Relaxed crystal structures

MnSiB (I4mm), relaxed in r2SCAN:
{"group": "I4mm", "cell": {"a": 2.762, "c": 7.079}, "sites": [["Mn", "2a", 0, 0, 0], ["B", "2a", 0, 0, 0.359], ["Si", "2a", 0, 0, 0.6834]]}

TcAlSi (P4/nmm), relaxed in r2SCAN:
{"group": "P4/nmm", "origin": 2, "cell": {"a": 3.148, "c": 8.102}, "sites": [["Tc", "2c", 0.25, 0.25, 0.2298], ["Al", "2c", 0.25, 0.25, 0.5922], ["Si", "2c", 0.25, 0.25, 0.9155]]}

SiBAs (Imm2), relaxed in r2SCAN:
{"group": "Imm2", "cell": {"a": 3.53, "b": 10.583, "c": 5.025}, "sites": [["Si", "2a", 0, 0, 0], ["Si", "2b", 0, 0.5, 0.7895], ["B", "4d", 0, 0.3322, -0.0093], ["As", "4d", 0, 0.1808, 0.7239]]}

MgBeSi (F-43m), relaxed in r2SCAN:
{"group": "F-43m", "cell": {"a": 5.642}, "sites": [["Si", "4a", 0, 0, 0], ["Mg", "4b", 0.5, 0.5, 0.5], ["Be", "4c", 0.25, 0.25, 0.25]]}
